Relaxed crystal structures

CuCdAl3Sb4 (P-43m), relaxed in r2SCAN+rVV10:
{"group": "P-43m", "cell": {"a": 6.27}, "sites": [["Cd", "1a", 0, 0, 0], ["Cu", "1b", 0.5, 0.5, 0.5], ["Al", "3c", 0, 0.5, 0.5], ["Sb", "4e", 0.254, 0.254, 0.254]]}

CuCdGe3As5 (P1), relaxed in r2SCAN+rVV10:
{"group": "P1", "cell": {"a": 6.991, "b": 6.914, "c": 5.715, "alpha": 65.71, "beta": 65.87, "gamma": 79.62}, "sites": [["Cu", "1a", 0, 0, 0], ["Cd", "1a", 0.1988, 0.5903, 0.6175], ["Ge", "1a", 0.4076, 0.1831, 0.2035], ["Ge", "1a", 0.6106, 0.7976, 0.7748], ["Ge", "1a", 0.8039, 0.3897, 0.4079], ["As", "1a", 0.0967, 0.2658, 0.0855], ["As", "1a", 0.2976, 0.9132, 0.6679], ["As", "1a", 0.517, 0.4923, 0.2275], ["As", "1a", 0.7161, 0.0842, 0.8547], ["As", "1a", 0.9011, 0.7049, 0.42]]}

CuCdGe3As5 (Cc), relaxed in r2SCAN+rVV10:
{"group": "Cc", "cell": {"a": 6.909, "b": 20.271, "c": 6.901, "beta": 108.07}, "sites": [["Ge", "4a", 0.0106, 0.051, 0.0008], ["Cu", "4a", 0.0052, 0.1497, 0.5062], ["Ge", "4a", 0.0043, 0.2459, 0.0157], ["Ge", "4a", 0, 0.344, 0.5], ["Cd", "4a", 0.0136, 0.447, 0.0173], ["As", "4a", 0.908, 0.0507, 0.631], ["As", "4a", 0.8782, 0.1473, 0.1456], ["As", "4a", 0.8841, 0.2436, 0.6336], ["As", "4a", 0.8627, 0.3411, 0.1331], ["As", "4a", 0.8773, 0.4422, 0.6215]]}

CuCdSnGeSiAs5 (P1), relaxed in r2SCAN+rVV10:
{"group": "P1", "cell": {"a": 6.986, "b": 7.03, "c": 5.768, "alpha": 65.96, "beta": 65.48, "gamma": 80.59}, "sites": [["Cu", "1a", 0, 0, 0], ["Cd", "1a", 0.1923, 0.5727, 0.6287], ["Si", "1a", 0.3995, 0.1774, 0.2143], ["Sn", "1a", 0.606, 0.7888, 0.7812], ["Ge", "1a", 0.8055, 0.3759, 0.4184], ["As", "1a", 0.1011, 0.2547, 0.0973], ["As", "1a", 0.2792, 0.9116, 0.6525], ["As", "1a", 0.5115, 0.4607, 0.2558], ["As", "1a", 0.7053, 0.0914, 0.8781], ["As", "1a", 0.9157, 0.6924, 0.4011]]}

CuCdBe2AlTe5 (P1), relaxed in r2SCAN+rVV10:
{"group": "P1", "cell": {"a": 7.294, "b": 7.265, "c": 5.977, "alpha": 65.86, "beta": 65.74, "gamma": 80.04}, "sites": [["Cu", "1a", 0, 0, 0], ["Cd", "1a", 0.202, 0.5751, 0.6187], ["Be", "1a", 0.4096, 0.1859, 0.1958], ["Al", "1a", 0.6111, 0.7925, 0.7879], ["Be", "1a", 0.8062, 0.3761, 0.4091], ["Te", "1a", 0.1008, 0.264, 0.1096], ["Te", "1a", 0.3064, 0.9191, 0.6397], ["Te", "1a", 0.5321, 0.4666, 0.2329], ["Te", "1a", 0.7006, 0.1013, 0.8502], ["Te", "1a", 0.8938, 0.6801, 0.4243]]}

CuCdBeGaTe4 (I-4), relaxed in r2SCAN+rVV10:
{"group": "I-4", "cell": {"a": 6.076, "c": 11.842}, "sites": [["Cd", "2a", 0, 0, 0], ["Be", "2b", 0, 0, 0.5], ["Cu", "2c", 0, 0.5, 0.25], ["Ga", "2d", 0, 0.5, 0.75], ["Te", "8g", 0.2704, 0.2795, 0.1266]]}

CuCdSi3Sb5 (P1), relaxed in r2SCAN+rVV10:
{"group": "P1", "cell": {"a": 7.426, "b": 7.35, "c": 6.07, "alpha": 65.66, "beta": 65.89, "gamma": 79.68}, "sites": [["Cu", "1a", 0, 0, 0], ["Cd", "1a", 0.1988, 0.5904, 0.6175], ["Si", "1a", 0.4095, 0.185, 0.201], ["Si", "1a", 0.6105, 0.7973, 0.7765], ["Si", "1a", 0.8, 0.3894, 0.4085], ["Sb", "1a", 0.0963, 0.2671, 0.0876], ["Sb", "1a", 0.299, 0.9136, 0.6646], ["Sb", "1a", 0.5157, 0.4927, 0.2273], ["Sb", "1a", 0.7147, 0.0851, 0.8529], ["Sb", "1a", 0.8997, 0.7022, 0.4223]]}
